Relaxed structures: I4/mcm Ni2B(110) on P63/mmc Ti2GaC(0001)

4 cells of Ni2B(110) on 7 of Ti2GaC(0001), with [1-11] along [5-4-10]; the film is strained by +0.9% and −3.4% in the plane and +1.3% along its normal. The learned potential PET-MAD placed the film on the substrate, for up to three pairs of terminations. DFT then relaxed up to 6 Å on each side of the interface, with the rest of the substrate held and the rest of the film rigid, and the same atoms of each slab alone.

The interface (32 B, 14 C, 14 Ga, 64 Ni and 28 Ti atoms), relaxed in r2SCAN+rVV10:
152
Lattice="-1.5322 7.9615 0 -6.1288 -5.3077 0 0 0 40.32" pbc="T T F"
Ga -6.127 -3.539 7.404
Ga -4.595 -0.885 7.404
Ga -1.531 -0.885 7.404
Ga -6.127 1.769 7.404
Ga -3.063 1.769 7.404
Ga -4.595 4.423 7.404
Ga -1.531 4.423 7.404
Ti -6.131 -1.769 9.529
Ti -3.066 -1.769 9.529
Ti -4.598 0.885 9.529
Ti -1.534 0.885 9.529
Ti -6.131 3.539 9.529
Ti -3.066 3.539 9.529
Ti -1.534 6.193 9.529
C -4.599 -2.654 10.686
C -6.131 -0.001 10.686
C -3.067 -0.001 10.686
C -0.002 -0.001 10.686
C -4.599 2.653 10.686
C -1.534 2.653 10.686
C -3.067 5.307 10.686
Ti -6.131 -3.538 11.826
Ti -4.599 -0.884 11.826
Ti -1.535 -0.884 11.826
Ti -6.131 1.769 11.826
Ti -3.067 1.769 11.826
Ti -4.599 4.423 11.826
Ti -1.535 4.423 11.826
Ga -6.129 -1.769 13.985
Ga -3.064 -1.769 13.985
Ga -4.597 0.885 13.985
Ga -1.532 0.885 13.985
Ga -6.129 3.538 13.985
Ga -3.064 3.538 13.985
Ga -1.532 6.192 13.985
Ti -1.513 -0.895 16.142
Ti -6.131 -3.549 16.164
Ti -4.627 -0.875 16.159
Ti -6.096 1.759 16.187
Ti -3.068 1.786 16.17
Ti -4.599 4.412 16.169
Ti -1.52 4.426 16.187
C -3.071 0.004 17.22
C -4.624 -2.685 17.292
C -6.118 -0.013 17.32
C -7.641 2.638 17.29
C -1.542 2.648 17.321
C -4.573 2.667 17.323
C -3.054 5.322 17.287
Ti -3.128 -1.738 18.356
Ti -1.542 0.838 18.425
Ti -6.134 -1.829 18.503
Ti -6.115 3.494 18.514
Ti -3.059 3.599 18.503
Ti -1.487 6.216 18.489
Ti -4.561 0.907 18.554
B -3.032 -0.083 20.102
B -5.884 1.812 20.333
Ni -2.597 1.9 20.34
Ni -6.165 -4.009 20.364
B -4.26 -1.176 20.443
Ni -6.142 -0.218 20.374
Ni -3.537 6.119 20.386
B -4.459 2.752 20.505
B -1.935 4.998 20.511
B -5.523 -2.259 20.828
Ni -5.331 4.637 20.844
B -3.309 4.015 20.901
B -1.555 0.159 20.961
Ni -1.512 6.969 21.104
Ni -4.338 0.786 21.381
Ni -1.235 3.388 21.394
Ni -5.774 2.6 22.36
Ni -4.975 -1.365 22.526
Ni -2.681 -0.904 22.524
Ni -1.878 1.275 22.621
Ni -3.478 2.957 22.586
Ni -2.679 5.195 22.55
Ni -5.715 -3.574 22.671
Ni -6.494 0.357 22.736
Ni -4.965 4.804 23.551
Ni -1.903 7.447 23.593
Ni -4.2 0.814 23.708
Ni -1.141 3.465 23.725
B -5.311 -2.473 24.316
B -3.793 -1.188 24.287
B -2.281 0.132 24.294
B -6.106 1.523 24.297
B -0.76 1.455 24.33
B -4.61 2.813 24.29
B -3.082 4.116 24.293
B -1.544 5.449 24.335
Ni -5.711 -0.524 24.91
Ni -2.678 2.137 24.906
Ni -6.481 3.466 24.87
Ni -3.436 6.102 24.873
Ni -6.501 -2.725 26.053
Ni -4.193 -2.291 26.053
Ni -3.436 -0.071 26.053
Ni -1.129 0.363 26.053
Ni -7.267 1.256 26.053
Ni -4.96 1.69 26.053
Ni -4.202 3.91 26.053
Ni -1.895 4.344 26.053
Ni -5.731 -0.517 27.22
Ni -2.667 2.137 27.22
Ni -6.497 3.463 27.22
Ni -3.433 6.117 27.22
B -5.347 -2.508 27.816
B -3.815 -1.181 27.816
B -2.283 0.146 27.816
B -6.113 1.473 27.816
B -0.751 1.473 27.816
B -4.581 2.8 27.816
B -3.049 4.127 27.816
B -1.517 5.453 27.816
Ni -4.199 0.809 28.411
Ni -1.134 3.463 28.411
Ni -4.965 4.79 28.411
Ni -1.9 7.444 28.411
Ni -5.726 -3.617 29.579
Ni -4.968 -1.396 29.578
Ni -2.661 -0.964 29.579
Ni -6.492 0.363 29.579
Ni -1.903 1.258 29.578
Ni -5.734 2.585 29.578
Ni -3.427 3.017 29.579
Ni -2.669 5.239 29.578
Ni -4.198 0.811 30.712
Ni -1.133 3.465 30.712
Ni -4.964 4.792 30.712
Ni -1.9 7.446 30.712
B -5.347 -2.508 31.327
B -3.815 -1.179 31.328
B -2.283 0.146 31.327
B -6.113 1.473 31.327
B -0.751 1.474 31.328
B -4.581 2.801 31.328
B -3.049 4.127 31.327
B -1.517 5.455 31.328
Ni -5.729 -0.518 32.023
Ni -2.664 2.135 32.023
Ni -6.495 3.462 32.023
Ni -3.43 6.116 32.023
Ni -6.496 -2.728 32.948
Ni -4.197 -2.287 32.948
Ni -3.431 -0.075 32.948
Ni -1.132 0.367 32.948
Ni -7.262 1.252 32.948
Ni -4.963 1.693 32.948
Ni -4.197 3.906 32.948
Ni -1.899 4.347 32.948

The strained slab of I4/mcm Ni2B(110) alone (32 B and 64 Ni atoms), relaxed in r2SCAN+rVV10:
96
Lattice="-1.5322 7.9615 0 -6.1288 -5.3077 0 0 0 25.92" pbc="T T F"
Ni -5.745 -0.528 6.603
Ni -2.681 2.127 6.603
Ni -6.512 3.454 6.603
Ni -3.447 6.108 6.603
B -5.365 -2.517 7.149
B -2.3 0.138 7.149
B -6.131 1.464 7.149
B -3.066 4.119 7.149
B -3.829 -1.186 7.159
B -0.767 1.465 7.159
B -4.596 2.794 7.159
B -1.532 5.445 7.16
Ni -4.216 0.803 7.696
Ni -1.151 3.456 7.696
Ni -4.981 4.784 7.696
Ni -1.916 7.436 7.696
Ni -5.742 -3.629 8.9
Ni -4.984 -1.404 8.899
Ni -2.678 -0.975 8.9
Ni -6.508 0.352 8.9
Ni -1.92 1.251 8.9
Ni -5.75 2.578 8.899
Ni -3.444 3.006 8.9
Ni -2.686 5.231 8.9
Ni -4.214 0.801 10.046
Ni -1.149 3.455 10.046
Ni -4.98 4.782 10.046
Ni -1.916 7.436 10.046
B -5.363 -2.516 10.648
B -2.299 0.138 10.648
B -6.129 1.465 10.648
B -3.065 4.119 10.648
B -3.831 -1.189 10.651
B -0.766 1.465 10.651
B -4.597 2.792 10.651
B -1.533 5.446 10.651
Ni -5.746 -0.525 11.248
Ni -2.682 2.128 11.248
Ni -6.512 3.455 11.247
Ni -3.448 6.109 11.248
Ni -6.516 -2.733 12.41
Ni -4.209 -2.299 12.41
Ni -3.452 -0.079 12.41
Ni -1.145 0.355 12.41
Ni -7.282 1.248 12.41
Ni -4.975 1.682 12.41
Ni -4.218 3.902 12.41
Ni -1.911 4.336 12.41
Ni -5.747 -0.525 13.577
Ni -2.682 2.129 13.577
Ni -6.513 3.456 13.577
Ni -3.449 6.109 13.577
B -5.363 -2.516 14.173
B -3.831 -1.189 14.173
B -2.299 0.138 14.173
B -6.129 1.465 14.173
B -0.767 1.465 14.173
B -4.597 2.792 14.173
B -3.065 4.119 14.173
B -1.533 5.446 14.173
Ni -4.215 0.801 14.768
Ni -1.15 3.455 14.768
Ni -4.981 4.782 14.768
Ni -1.916 7.436 14.768
Ni -5.742 -3.625 15.937
Ni -4.983 -1.404 15.935
Ni -2.677 -0.972 15.937
Ni -6.508 0.355 15.937
Ni -1.919 1.25 15.935
Ni -5.75 2.577 15.935
Ni -3.443 3.009 15.937
Ni -2.685 5.231 15.935
Ni -4.214 0.803 17.069
Ni -1.149 3.457 17.069
Ni -4.98 4.784 17.069
Ni -1.915 7.438 17.069
B -5.363 -2.515 17.684
B -3.831 -1.187 17.685
B -2.299 0.138 17.684
B -6.129 1.465 17.684
B -0.766 1.466 17.685
B -4.597 2.793 17.685
B -3.065 4.119 17.684
B -1.533 5.447 17.685
Ni -5.745 -0.526 18.38
Ni -2.68 2.128 18.38
Ni -6.511 3.454 18.38
Ni -3.446 6.108 18.38
Ni -6.512 -2.736 19.305
Ni -4.213 -2.295 19.305
Ni -3.447 -0.082 19.305
Ni -1.148 0.359 19.305
Ni -7.278 1.245 19.305
Ni -4.979 1.686 19.305
Ni -4.213 3.898 19.305
Ni -1.914 4.339 19.305

The interface (32 B, 14 C, 14 Ga, 64 Ni and 28 Ti atoms), relaxed in r2SCAN+rVV10:
152
Lattice="-1.5322 7.9615 0 -6.1288 -5.3077 0 0 0 40.32" pbc="T T F"
Ga -6.127 -3.539 7.248
Ga -4.595 -0.885 7.248
Ga -1.531 -0.885 7.248
Ga -6.127 1.769 7.248
Ga -3.063 1.769 7.248
Ga -4.595 4.423 7.248
Ga -1.531 4.423 7.248
Ti -6.131 -1.769 9.373
Ti -3.066 -1.769 9.373
Ti -4.598 0.885 9.373
Ti -1.534 0.885 9.373
Ti -6.131 3.539 9.373
Ti -3.066 3.539 9.373
Ti -1.534 6.193 9.373
C -4.599 -2.654 10.53
C -6.131 -0.001 10.53
C -3.067 -0.001 10.53
C -0.002 -0.001 10.53
C -4.599 2.653 10.53
C -1.534 2.653 10.53
C -3.067 5.307 10.53
Ti -6.131 -3.538 11.67
Ti -4.599 -0.884 11.67
Ti -1.535 -0.884 11.67
Ti -6.131 1.769 11.67
Ti -3.067 1.769 11.67
Ti -4.599 4.423 11.67
Ti -1.535 4.423 11.67
Ga -6.129 -1.769 13.829
Ga -3.064 -1.769 13.829
Ga -4.597 0.885 13.829
Ga -1.532 0.885 13.829
Ga -6.129 3.538 13.829
Ga -3.064 3.538 13.829
Ga -1.532 6.192 13.829
Ti -6.131 -3.54 15.983
Ti -4.609 -0.858 16.024
Ti -1.538 -0.88 16.005
Ti -6.106 1.763 16.03
Ti -3.077 1.751 16.029
Ti -4.592 4.417 15.996
Ti -1.528 4.434 16.005
C -4.612 -2.648 17.12
C -1.533 2.635 17.131
C -7.644 2.666 17.132
C -3.064 5.314 17.112
C -6.128 0.014 17.174
C -3.076 -0.005 17.172
C -4.584 2.646 17.165
Ti -6.155 -1.796 18.291
Ti -3.092 -1.796 18.277
Ti -1.507 0.867 18.313
Ti -3.031 3.55 18.288
Ti -6.114 3.569 18.287
Ti -1.55 6.229 18.309
Ti -4.598 0.885 18.476
Ni -6.138 -3.569 20.289
Ni -3.097 5.295 20.276
Ni -5.278 -1.337 20.376
Ni -3.033 -0.824 20.401
Ni -6.852 0.302 20.392
Ni -2.391 1.421 20.391
Ni -6.214 2.544 20.389
Ni -3.959 3.065 20.366
Ni -3.852 -3.119 21.242
Ni -0.791 -0.466 21.22
Ni -1.558 3.519 21.223
Ni -4.621 0.864 21.337
B -5.776 -2.474 22.038
B -1.171 1.545 22.041
B -3.467 4.2 22.029
B -1.944 5.49 22.04
B -4.199 -1.131 22.109
B -2.665 0.264 22.104
B -6.571 1.463 22.103
B -5.039 2.855 22.101
Ni -5.396 -4.457 22.602
Ni -2.31 -1.784 22.611
Ni -6.138 -0.512 22.65
Ni -3.104 2.24 22.649
Ni -4.615 -2.249 23.797
Ni -3.853 -0.01 23.805
Ni -1.54 0.415 23.796
Ni -5.387 1.737 23.805
Ni -0.793 2.641 23.788
Ni -4.625 3.973 23.795
Ni -2.32 4.393 23.786
Ni -1.569 6.617 23.793
Ni -5.388 -4.443 24.953
Ni -2.321 -1.793 24.956
Ni -6.155 -0.466 24.968
Ni -3.086 2.19 24.968
B -5.769 -2.454 25.552
B -4.237 -1.128 25.552
B -2.705 0.2 25.552
B -6.535 1.526 25.552
B -1.173 1.526 25.552
B -5.003 2.853 25.552
B -3.471 4.18 25.552
B -1.938 5.507 25.552
Ni -3.854 -3.118 26.147
Ni -0.79 -0.464 26.147
Ni -4.62 0.862 26.147
Ni -1.556 3.516 26.147
Ni -6.147 -3.564 27.315
Ni -5.39 -1.345 27.315
Ni -3.083 -0.91 27.315
Ni -6.913 0.417 27.315
Ni -2.326 1.309 27.315
Ni -6.156 2.636 27.315
Ni -3.849 3.07 27.315
Ni -3.092 5.29 27.315
Ni -3.854 -3.118 28.482
Ni -0.79 -0.464 28.482
Ni -4.62 0.863 28.482
Ni -1.556 3.517 28.482
B -5.77 -2.454 29.07
B -4.239 -1.128 29.07
B -2.705 0.199 29.07
B -6.536 1.526 29.07
B -1.174 1.526 29.07
B -5.005 2.853 29.07
B -3.471 4.18 29.07
B -1.94 5.507 29.07
Ni -5.387 -4.444 29.673
Ni -2.322 -1.791 29.673
Ni -6.153 -0.464 29.673
Ni -3.088 2.19 29.673
Ni -4.617 -2.239 30.815
Ni -3.859 -0.017 30.81
Ni -1.552 0.415 30.815
Ni -5.383 1.742 30.815
Ni -0.795 2.637 30.81
Ni -4.625 3.964 30.81
Ni -2.318 4.396 30.815
Ni -1.561 6.618 30.81
Ni -5.388 -4.446 32.036
Ni -2.323 -1.793 32.036
Ni -6.154 -0.466 32.036
Ni -3.089 2.188 32.036
B -5.77 -2.456 32.575
B -4.237 -1.127 32.574
B -2.705 0.197 32.575
B -6.536 1.524 32.575
B -1.172 1.527 32.574
B -5.003 2.854 32.574
B -3.471 4.178 32.575
B -1.938 5.508 32.574
Ni -3.854 -3.122 33.111
Ni -0.789 -0.469 33.111
Ni -4.62 0.858 33.111
Ni -1.555 3.512 33.111

The strained slab of I4/mcm Ni2B(110) alone (32 B and 64 Ni atoms), relaxed in r2SCAN+rVV10:
96
Lattice="-1.5322 7.9615 0 -6.1288 -5.3077 0 0 0 25.92" pbc="T T F"
Ni -6.163 -3.557 6.607
Ni -5.383 -1.357 6.607
Ni -3.099 -0.903 6.607
Ni -6.929 0.424 6.607
Ni -2.318 1.297 6.607
Ni -6.149 2.624 6.607
Ni -3.865 3.078 6.607
Ni -3.084 5.278 6.607
Ni -3.858 -3.12 7.516
Ni -0.793 -0.467 7.516
Ni -4.624 0.86 7.516
Ni -1.559 3.514 7.516
B -5.773 -2.457 8.238
B -4.241 -1.13 8.244
B -2.709 0.197 8.238
B -6.539 1.524 8.238
B -1.176 1.524 8.244
B -5.007 2.851 8.244
B -3.475 4.178 8.238
B -1.942 5.505 8.244
Ni -5.39 -4.447 8.848
Ni -2.326 -1.793 8.848
Ni -6.156 -0.466 8.848
Ni -3.092 2.188 8.848
Ni -4.62 -2.242 9.982
Ni -3.862 -0.017 9.982
Ni -1.556 0.411 9.982
Ni -5.386 1.738 9.982
Ni -0.797 2.636 9.982
Ni -4.628 3.963 9.982
Ni -2.322 4.392 9.982
Ni -1.563 6.617 9.982
Ni -5.39 -4.448 11.168
Ni -2.326 -1.794 11.168
Ni -6.156 -0.467 11.168
Ni -3.092 2.187 11.168
B -5.773 -2.457 11.743
B -4.241 -1.13 11.743
B -2.709 0.197 11.743
B -6.539 1.524 11.743
B -1.177 1.524 11.743
B -5.007 2.851 11.743
B -3.475 4.178 11.743
B -1.943 5.505 11.743
Ni -3.858 -3.12 12.338
Ni -0.794 -0.467 12.338
Ni -4.625 0.86 12.338
Ni -1.56 3.514 12.338
Ni -6.151 -3.567 13.506
Ni -5.394 -1.347 13.506
Ni -3.087 -0.913 13.506
Ni -6.918 0.414 13.506
Ni -2.33 1.307 13.506
Ni -6.16 2.634 13.506
Ni -3.853 3.068 13.506
Ni -3.096 5.288 13.506
Ni -3.858 -3.12 14.673
Ni -0.794 -0.466 14.673
Ni -4.625 0.861 14.673
Ni -1.56 3.515 14.673
B -5.774 -2.457 15.261
B -4.243 -1.13 15.261
B -2.709 0.197 15.261
B -6.54 1.524 15.261
B -1.179 1.524 15.261
B -5.009 2.851 15.261
B -3.475 4.178 15.261
B -1.945 5.504 15.261
Ni -5.391 -4.447 15.864
Ni -2.326 -1.793 15.864
Ni -6.157 -0.466 15.864
Ni -3.093 2.188 15.864
Ni -4.621 -2.241 17.006
Ni -3.863 -0.019 17.002
Ni -1.556 0.413 17.006
Ni -5.387 1.74 17.006
Ni -0.799 2.635 17.002
Ni -4.629 3.961 17.002
Ni -2.323 4.394 17.006
Ni -1.565 6.615 17.002
Ni -5.392 -4.449 18.228
Ni -2.327 -1.795 18.228
Ni -6.158 -0.468 18.228
Ni -3.093 2.186 18.228
B -5.774 -2.459 18.766
B -4.241 -1.129 18.765
B -2.709 0.195 18.766
B -6.54 1.522 18.766
B -1.176 1.525 18.765
B -5.007 2.852 18.765
B -3.476 4.176 18.766
B -1.942 5.506 18.765
Ni -3.858 -3.125 19.302
Ni -0.793 -0.471 19.302
Ni -4.624 0.856 19.302
Ni -1.559 3.51 19.302

The interface (32 B, 14 C, 14 Ga, 64 Ni and 28 Ti atoms), relaxed in r2SCAN+rVV10:
152
Lattice="-1.5322 7.9615 0 -6.1288 -5.3077 0 0 0 40.32" pbc="T T F"
Ti -6.128 -3.539 7.348
Ti -4.596 -0.885 7.348
Ti -1.531 -0.885 7.348
Ti -6.128 1.769 7.348
Ti -3.063 1.769 7.348
Ti -4.596 4.423 7.348
Ti -1.531 4.423 7.348
C -4.594 -2.655 8.493
C -6.126 -0.001 8.493
C -3.062 -0.001 8.493
C -7.658 2.653 8.493
C -4.594 2.653 8.493
C -1.53 2.653 8.493
C -3.062 5.307 8.493
Ti -6.126 -1.769 9.634
Ti -3.061 -1.769 9.634
Ti -4.593 0.885 9.634
Ti -1.529 0.885 9.634
Ti -6.126 3.539 9.634
Ti -3.061 3.539 9.634
Ti -1.529 6.193 9.634
Ga -6.129 -3.538 11.796
Ga -4.597 -0.885 11.796
Ga -1.532 -0.885 11.796
Ga -6.129 1.769 11.796
Ga -3.064 1.769 11.796
Ga -4.597 4.423 11.796
Ga -1.532 4.423 11.796
Ti -6.107 -1.774 13.983
Ti -3.06 -1.784 13.988
Ti -4.599 0.887 13.968
Ti -1.512 0.881 13.968
Ti -6.123 3.55 13.995
Ti -3.064 3.548 13.979
Ti -1.527 6.193 13.985
C -6.123 -5.296 15.129
C -6.12 0.005 15.116
C -3.058 -0.004 15.088
C -4.607 2.672 15.12
C -1.511 2.656 15.096
C -3.062 5.301 15.135
C -4.582 -2.655 15.159
Ti -3.057 1.781 16.19
Ti -6.114 -3.526 16.292
Ti -4.578 -0.873 16.261
Ti -1.533 -0.876 16.255
Ti -6.13 1.784 16.275
Ti -4.591 4.431 16.33
Ti -1.513 4.406 16.253
Ga -4.472 0.927 18.259
Ga -1.679 1.02 18.305
Ga -1.629 6.059 18.301
Ga -3.071 3.284 18.4
Ga -6.018 -1.375 18.532
Ga -2.79 -1.764 18.624
Ga -6.414 3.459 18.716
Ni -4.509 -2.317 20.225
Ni -0.67 2.471 20.192
Ni -4.431 3.98 20.192
Ni -2.05 4.39 20.193
Ni -3.688 -0.09 20.25
Ni -5.246 1.752 20.276
Ni -1.359 0.255 20.391
Ni -1.356 6.601 20.453
Ni -2.922 2.143 21.142
Ni -2.163 -1.857 21.225
Ni -5.96 -0.537 21.225
Ni -5.205 -4.492 21.268
B -5.613 -2.52 21.939
B -4.074 -1.203 21.941
B -4.784 2.842 21.932
B -3.276 4.125 21.903
B -2.562 0.135 21.977
B -6.309 1.48 22.035
B -1.011 1.464 21.974
B -1.78 5.414 21.989
Ni -3.674 -3.169 22.544
Ni -4.431 0.822 22.525
Ni -1.385 3.437 22.518
Ni -0.619 -0.528 22.595
Ni -5.977 -3.626 23.701
Ni -5.213 -1.405 23.688
Ni -2.913 -0.973 23.702
Ni -6.728 0.35 23.712
Ni -2.157 1.258 23.704
Ni -5.968 2.591 23.714
Ni -3.665 3.014 23.689
Ni -2.915 5.236 23.701
Ni -3.676 -3.173 24.869
Ni -0.612 -0.521 24.89
Ni -4.442 0.804 24.865
Ni -1.378 3.46 24.859
B -5.59 -2.511 25.458
B -4.058 -1.184 25.458
B -2.526 0.142 25.458
B -6.357 1.469 25.458
B -0.994 1.47 25.458
B -4.824 2.796 25.458
B -3.292 4.123 25.458
B -1.76 5.45 25.458
Ni -5.208 -4.502 26.054
Ni -2.144 -1.848 26.054
Ni -5.974 -0.521 26.054
Ni -2.91 2.132 26.054
Ni -4.437 -2.294 27.221
Ni -3.679 -0.075 27.222
Ni -1.372 0.36 27.221
Ni -5.203 1.687 27.221
Ni -0.615 2.579 27.222
Ni -4.445 3.906 27.222
Ni -2.138 4.34 27.221
Ni -1.381 6.56 27.222
Ni -5.208 -4.501 28.389
Ni -2.144 -1.848 28.389
Ni -5.974 -0.521 28.389
Ni -2.91 2.133 28.389
B -5.593 -2.512 28.977
B -4.059 -1.184 28.976
B -2.528 0.142 28.977
B -6.359 1.469 28.977
B -0.995 1.47 28.976
B -4.825 2.796 28.976
B -3.294 4.123 28.977
B -1.761 5.45 28.976
Ni -3.676 -3.175 29.58
Ni -0.612 -0.521 29.58
Ni -4.442 0.806 29.58
Ni -1.378 3.46 29.58
Ni -5.971 -3.623 30.722
Ni -5.213 -1.401 30.717
Ni -2.906 -0.969 30.722
Ni -6.737 0.358 30.722
Ni -2.148 1.253 30.717
Ni -5.979 2.58 30.717
Ni -3.672 3.012 30.722
Ni -2.914 5.234 30.717
Ni -3.677 -3.176 31.943
Ni -0.613 -0.523 31.943
Ni -4.443 0.804 31.943
Ni -1.379 3.458 31.943
B -5.59 -2.511 32.48
B -4.059 -1.186 32.482
B -2.526 0.143 32.48
B -6.356 1.47 32.48
B -0.995 1.467 32.482
B -4.825 2.794 32.482
B -3.292 4.124 32.48
B -1.761 5.448 32.482
Ni -5.207 -4.506 33.018
Ni -2.143 -1.852 33.018
Ni -5.973 -0.526 33.018
Ni -2.909 2.128 33.018
